Relaxed crystal structures

Y8C3OS4 (R-3m), relaxed in r2SCAN:
{"group": "R-3m", "cell": {"a": 7.378, "c": 18.87}, "sites": [["Y", "6c", 0, 0, 0.2383], ["Y", "18h", 0.1635, 0.8365, 0.0956], ["C", "9d", 0.5, 0, 0.5], ["O", "3b", 0, 0, 0.5], ["S", "3a", 0, 0, 0], ["S", "9e", 0.5, 0, 0]]}

Dy3CS2 (Immm), relaxed in r2SCAN:
{"group": "Immm", "cell": {"a": 3.73, "b": 5.394, "c": 11.674}, "sites": [["Dy", "2a", 0, 0, 0], ["Dy", "4i", 0, 0, 0.3581], ["C", "2d", 0.5, 0, 0.5], ["S", "4j", 0.5, 0, 0.1721]]}

Dy3CS2 (C2/m), relaxed in r2SCAN:
{"group": "C2/m", "cell": {"a": 6.549, "b": 11.329, "c": 6.694, "beta": 109.1}, "sites": [["C", "4g", 0, 0.1672, 0], ["S", "2b", 0, 0.5, 0], ["S", "2c", 0, 0, 0.5], ["S", "4h", 0, 0.6609, 0.5], ["Dy", "4i", 0.2162, 0, 0.2198], ["Dy", "8j", 0.2528, 0.3212, 0.2214]]}
